Relaxed surfaces of Cs5Nb12O32 (C2/m)

Miller indices refer to the conventional cell with roughly a = 23.1 Å, b = 3.8 Å, c = 19.1 Å, beta = 99.9°. A slab's termination, or an adsorbate's site, needn't be the most stable one. Unless it was free, the lattice is the bulk crystal's, which may come from another functional.

A (100) slab (10 Cs, 24 Nb and 64 O atoms), relaxed in r2SCAN:
98
Lattice="7.6666 0 0 0 18.9799 0 0 0 27.9317" pbc="T T F"
Cs 0 17.976 8.708
Cs 0.001 12.845 9.094
Cs 3.833 12.942 9.174
O 1.938 5.527 9.978
O 5.729 5.531 9.973
O 1.814 1.097 10.133
O 5.854 1.09 10.127
O 1.925 11.054 10.133
O 5.741 11.056 10.133
O 1.856 14.783 10.218
O 5.811 14.775 10.225
Cs 3.835 3.32 10.262
Cs 7.665 3.407 10.429
O 1.919 8.267 10.546
O 5.747 8.269 10.55
O 1.882 17.48 10.818
O 5.785 17.476 10.822
Nb 1.922 6.557 11.387
Nb 5.745 6.555 11.387
Nb 1.918 9.946 11.497
Nb 5.748 9.947 11.497
Nb 1.915 0.254 11.68
Nb 5.752 0.253 11.678
Nb 1.912 15.758 11.687
Nb 5.755 15.755 11.691
O 0 6.748 11.97
O 3.833 6.759 11.989
O -0.001 9.638 12.039
O 3.834 9.639 12.045
O 3.833 0.004 12.211
O 3.833 16.076 12.243
O 0.001 16.074 12.28
O 0 18.973 12.252
O 1.917 4.835 12.706
O 5.749 4.833 12.697
O 1.925 2.017 12.788
O 5.741 2.016 12.776
O 1.916 11.394 12.966
O 5.751 11.399 12.967
O 1.926 14.228 13.043
O 5.74 14.233 13.054
O 1.917 8.181 13.238
O 5.75 8.176 13.243
O 1.919 17.53 13.492
O 5.748 17.534 13.501
Nb 0 8.184 13.777
Nb 3.833 8.183 13.782
Nb 1.919 3.482 13.916
Nb 5.747 3.479 13.911
Nb 0.003 17.478 14.021
Nb 3.831 17.475 14.016
Nb 1.917 12.774 14.149
Nb 5.749 12.773 14.154
O 0.002 3.423 14.431
O 3.831 3.427 14.439
O 0 12.781 14.688
O 3.833 12.776 14.693
O 0.01 6.724 14.878
O 3.824 6.729 14.889
O -0.001 9.558 14.964
O 3.834 9.563 14.965
O 3.825 18.94 15.144
O 0 16.124 15.235
O 3.833 16.122 15.226
O 0.009 18.941 15.156
O 1.917 1.973 15.72
O 5.75 1.984 15.68
O 1.917 4.881 15.689
O 5.749 4.883 15.652
O 1.916 11.318 15.887
O 5.75 11.319 15.893
O 1.917 14.198 15.942
O 5.75 14.209 15.962
Nb 3.838 5.199 16.244
Nb 7.661 5.202 16.24
Nb 3.835 1.724 16.252
Nb 7.665 1.724 16.253
Nb 0.002 11.01 16.435
Nb 3.832 11.011 16.435
Nb 0.005 14.402 16.545
Nb 3.828 14.4 16.545
O 3.868 3.477 17.114
O 7.631 3.481 17.11
O 0.003 12.688 17.382
O 3.83 12.69 17.386
Cs 5.751 17.55 17.502
O 3.894 6.174 17.714
O 7.606 6.182 17.707
Cs 1.915 17.637 17.67
O 3.936 0.88 17.799
O 7.563 0.887 17.804
O 0.009 9.901 17.798
O 3.825 9.903 17.799
O 0.021 15.426 17.958
O 3.812 15.43 17.954
Cs 1.917 8.015 18.757
Cs 5.749 8.112 18.838
Cs 5.75 2.981 19.224

A (11-1) slab (15 Cs, 36 Nb and 96 O atoms), relaxed in r2SCAN with the first 55 atoms held:
147
Lattice="11.8754 0 0 -3.7785 18.9909 0 0 0 27.6707" pbc="T T F"
Nb 2.444 4.067 11.776
O 1.073 13.248 11.917
O 5.562 17.439 11.93
O 1.916 2.203 12.014
O 6.406 6.393 12.027
Nb 5.035 15.575 12.168
O 3.923 13.836 12.287
O 4.554 2.701 12.365
Nb 3.07 12.233 12.425
Nb 3.121 0.746 12.468
O 1.602 10.474 12.489
O 6.592 14.89 12.546
O -1.962 18.53 12.462
Cs -1.075 6.806 12.685
O 4.404 11.079 12.849
Cs 8.365 3.465 12.864
O 0.775 18.279 12.96
Nb 6.036 9.931 13.32
O 7.195 11.222 13.287
O -1.399 14.323 13.29
O 3.579 18.888 13.32
Nb 2.129 17.089 13.393
O 4.644 7.817 13.458
O 1.165 15.544 13.503
Nb 0.181 13.621 13.675
Cs 11.257 0.651 13.835
O 2.778 4.188 13.782
O 7.251 8.454 13.779
O -0.392 11.838 13.891
O 4.082 16.104 13.889
Nb 6.679 6.671 13.996
O 5.695 4.748 14.168
O 2.216 12.475 14.213
Nb 4.731 3.203 14.278
O 3.281 1.405 14.351
O 8.258 5.969 14.38
O -0.336 9.07 14.384
Nb 0.823 10.362 14.351
O 6.084 2.013 14.71
O 2.455 9.213 14.822
Cs -1.505 16.828 14.807
Cs 7.935 13.486 14.986
O 0.268 5.402 15.124
Nb 7.517 0.555 15.203
O 8.822 1.762 15.208
Nb 3.79 8.059 15.245
O 5.258 9.818 15.182
O 2.306 17.591 15.306
O 2.937 6.456 15.384
Nb 1.825 4.717 15.503
O 0.454 13.899 15.643
O 1.297 2.853 15.74
O 4.944 18.09 15.657
O 5.787 7.044 15.754
Nb 4.416 16.226 15.895
O 6.541 15.1 7.833
O 3.663 15.864 7.839
O -1.121 18.953 8.022
O 4.634 12.751 8.141
O 1.912 12.491 8.27
Nb 4.969 14.601 8.389
O 5.141 1.867 8.555
O 4.869 9.984 8.567
Nb 3.369 11.301 8.714
Nb 4.19 0.215 8.801
Cs 8.62 2.65 8.845
Cs 1.906 6.46 8.849
O 2.154 9.815 8.834
O 1.376 17.541 8.924
O 7.395 7.567 9.181
Cs 7.284 17.61 9.447
O 7.52 10.374 9.536
O -0.642 13.817 9.453
Nb 2.879 16.532 9.526
Nb 6.284 9.161 9.551
O 4.089 18.14 9.636
O 5.032 7.134 9.839
Nb 0.921 13.159 9.841
O 1.963 14.906 9.849
O 6.189 4.221 9.951
O 3.462 3.549 10.175
Nb 6.97 6.011 10.245
O 0.301 11.331 10.198
O 4.791 15.328 10.154
Nb 5.183 2.643 10.386
O 8.611 5.398 10.465
O 3.131 11.721 10.494
O 3.894 0.685 10.608
O 0.069 8.5 10.582
Nb 1.284 9.749 10.627
O 6.63 1.465 10.917
Cs -0.823 16.26 10.899
O 2.852 8.497 11.112
Cs 9.351 11.909 11.171
O 9.367 1.095 11.273
O 0.935 4.81 11.268
O 5.779 9.16 11.422
Nb 4.259 18.915 11.42
Nb 4.266 7.432 11.531
O 2.863 16.934 11.537
O 3.507 5.797 11.742
O 3.353 14.495 15.929
O 3.997 3.358 16.134
Nb 2.593 12.86 16.14
O 1.081 11.132 16.249
Nb 2.601 1.377 16.251
O 1.271 0.206 16.398
O 5.925 15.482 16.403
Cs 9.384 8.383 16.5
O 4.007 11.795 16.558
Cs 7.683 4.033 16.772
O 0.229 18.827 16.754
Nb 5.575 10.543 17.043
O 6.744 0.616 17.063
O 6.79 11.792 17.088
O 3.729 8.571 17.177
O -1.751 14.894 17.206
Nb 1.677 17.65 17.285
Nb -0.111 14.281 17.426
O 2.068 4.964 17.516
O 6.558 8.961 17.472
O 3.398 16.743 17.496
O 0.67 16.072 17.72
O 4.896 5.386 17.822
Nb 5.939 7.133 17.829
O 1.827 13.159 17.832
O 2.77 2.152 18.034
Nb 3.98 3.76 18.145
O -0.661 9.918 18.135
Nb 0.575 11.131 18.12
Cs -0.424 2.682 18.224
O 7.502 6.475 18.218
O -0.536 12.726 18.49
O 5.483 2.752 18.746
O 4.706 10.477 18.837
Cs 4.953 13.833 18.821
Cs -1.761 17.642 18.826
Nb 6.448 1.086 18.869
Nb 3.491 8.991 18.957
O 1.991 10.308 19.104
O 1.718 18.425 19.115
Nb 1.891 5.691 19.282
O 4.948 7.802 19.401
O 2.226 7.541 19.53
O 7.981 1.339 19.649
O 3.197 4.428 19.831
O 0.319 5.192 19.837

A (20-1) slab (5 Cs, 12 Nb and 32 O atoms), relaxed in r2SCAN:
49
Lattice="3.8333 0 0 1.9166 20.5558 0 0 0 29.9423" pbc="T T F"
Cs 3.833 11.003 8.047
O 1.917 13.007 8.942
O 1.917 9.121 9.37
Nb 1.917 13.279 10.685
O 1.917 15.177 10.878
Nb 1.917 9.414 11.112
O 1.917 11.228 11.128
O 3.833 13.161 11.28
O 1.917 7.145 11.614
O 3.833 9.014 11.609
O 1.917 17.746 12.085
Cs 3.833 19.902 12.091
Nb 3.833 6.781 12.193
O 3.833 5.051 12.449
Nb 1.917 16.069 12.601
O 3.833 15.499 12.886
O 1.917 13.612 13.104
O 1.917 9.45 13.503
Nb 3.833 13.358 13.567
O 3.833 11.496 13.746
O 3.833 7.404 13.898
O 3.833 0.175 14.111
Nb 3.833 9.567 14.082
O 1.917 16.418 14.63
Cs 1.917 4.856 14.971
O 3.833 13.85 15.312
O 3.833 9.538 15.831
Nb 3.833 0.145 15.86
O 3.833 2.309 16.044
O 1.917 18.773 16.197
O 1.917 0.263 16.439
Nb 1.917 16.911 16.376
O 3.833 16.656 16.839
O 1.917 14.77 17.056
Nb 3.833 14.2 17.341
O 3.833 4.662 17.493
Nb 3.833 2.932 17.749
Cs 1.917 10.366 17.852
O 3.833 12.523 17.858
O 3.833 0.699 18.333
O 1.917 2.568 18.328
O 1.917 17.107 18.663
Nb 1.917 0.299 18.83
O 3.833 19.04 18.814
O 3.833 15.092 19.064
Nb 3.833 16.99 19.258
O 1.917 0.592 20.572
O 3.833 17.262 21.001
Cs 1.917 19.266 21.895

A (10-1) slab (15 Cs, 36 Nb and 96 O atoms), relaxed in r2SCAN with the first 43 atoms held:
147
Lattice="3.8333 0 0 0 27.5599 0 0 0 39.9068" pbc="T T F"
Cs 1.917 12.517 16.91
O 1.917 23.644 17.502
O 0 10.098 17.626
O 0 14.612 17.612
O 1.917 16.984 17.746
Nb 1.917 2.776 17.836
O 0 3.345 17.752
Nb 0 16.342 17.753
O 1.917 0.999 17.86
Nb 1.917 19.26 18.017
Nb 0 5.635 18.065
O 1.917 5.161 18.277
O 0 18.808 18.341
O 0 7.399 18.533
O 1.917 20.983 18.608
Nb 1.917 22.987 19.116
Nb 0 9.437 19.269
O 1.917 9.048 19.717
O 0 16.479 19.715
O 0 22.661 19.724
O 1.917 2.906 19.776
Cs 0 0 19.953
O 1.917 24.654 20.131
O 0 4.899 20.183
O 0 11.08 20.192
O 1.917 18.512 20.19
Nb 0 18.123 20.638
Nb 1.917 4.573 20.791
O 1.917 6.577 21.299
O 0 20.161 21.374
O 0 8.752 21.566
O 1.917 22.399 21.63
Nb 0 21.924 21.842
Nb 1.917 8.3 21.889
O 1.917 26.561 22.046
Nb 1.917 24.784 22.071
O 1.917 10.576 22.16
Nb 0 11.217 22.154
O 0 24.214 22.155
O 0 12.947 22.295
O 0 17.462 22.281
O 1.917 3.916 22.405
Cs 1.917 15.043 22.997
Cs 0 16.675 8.041
O 0 0.524 8.212
O 1.917 14.431 8.453
O 1.917 23.263 9.438
O 0 4.654 9.649
O 1.917 18.425 9.601
O 0 25.505 9.593
O 0 9.538 9.817
Nb 0 0.223 9.887
O 1.917 11.81 9.867
Nb 1.917 24.942 9.959
Nb 1.917 14.07 10.18
Cs 1.917 7.145 10.314
Nb 0 11.226 10.279
O 1.917 27.206 10.312
O 0 13.557 10.505
Cs 0 21.219 10.548
O 0 1.908 10.683
O 1.917 15.813 10.801
Nb 0 3.827 11.169
Nb 1.917 17.817 11.277
O 1.917 3.595 11.797
O 0 17.545 11.774
O 1.917 24.85 11.768
O 0 11.251 12.08
O 0 5.55 12.198
O 1.917 19.532 12.184
O 0 26.928 12.268
O 1.917 13.294 12.443
Nb 1.917 26.752 12.731
Nb 0 13.137 13.029
O 1.917 1.081 13.446
O 0 15.08 13.445
O 1.917 17.274 13.62
O 0 3.274 13.652
Nb 1.917 2.905 13.908
O 0 7.518 14.038
Nb 0 16.861 13.951
Nb 0 5.774 14.089
O 1.917 21.491 14.142
O 1.917 5.14 14.218
O 0 19.118 14.166
Nb 1.917 19.744 14.158
O 1.917 25.957 14.308
O 0 12.472 14.632
Cs 0 23.565 15.09
O 1.917 2.739 15.747
Cs 0 0.073 15.839
O 0 16.745 15.755
Cs 1.917 8.662 15.88
O 0 5.771 16.227
O 1.917 19.462 16.197
O 1.917 8.098 23.71
O 0 21.789 23.68
Cs 1.917 18.898 24.027
Cs 0 27.486 24.068
O 0 10.815 24.152
O 1.917 24.82 24.16
Cs 0 3.995 24.817
O 0 15.088 25.274
O 1.917 1.603 25.599
Nb 1.917 7.816 25.749
O 0 8.442 25.741
O 1.917 22.42 25.689
O 1.917 6.069 25.765
Nb 0 21.786 25.817
O 0 20.042 25.868
Nb 0 10.699 25.956
Nb 1.917 24.655 25.998
O 1.917 10.286 26.287
O 0 24.286 26.255
O 0 12.48 26.462
O 1.917 26.479 26.461
Nb 0 14.423 26.877
Nb 1.917 0.808 27.176
O 1.917 14.266 27.464
O 0 0.632 27.639
O 1.917 8.028 27.722
O 0 22.01 27.709
O 0 16.308 27.827
O 1.917 2.709 28.139
O 0 10.015 28.133
O 1.917 23.965 28.11
Nb 1.917 9.743 28.63
Nb 0 23.733 28.738
O 1.917 11.747 29.105
O 0 25.652 29.224
Cs 0 6.341 29.359
O 0 14.003 29.402
O 1.917 0.354 29.595
Nb 0 16.334 29.628
Cs 1.917 20.415 29.593
Nb 1.917 13.489 29.727
Nb 1.917 2.618 29.948
O 1.917 15.75 30.039
Nb 0 27.337 30.02
O 0 18.022 30.09
O 0 2.055 30.314
O 1.917 9.135 30.305
O 0 22.906 30.258
O 1.917 4.297 30.469
O 1.917 13.129 31.454
O 0 27.036 31.695
Cs 0 10.885 31.866
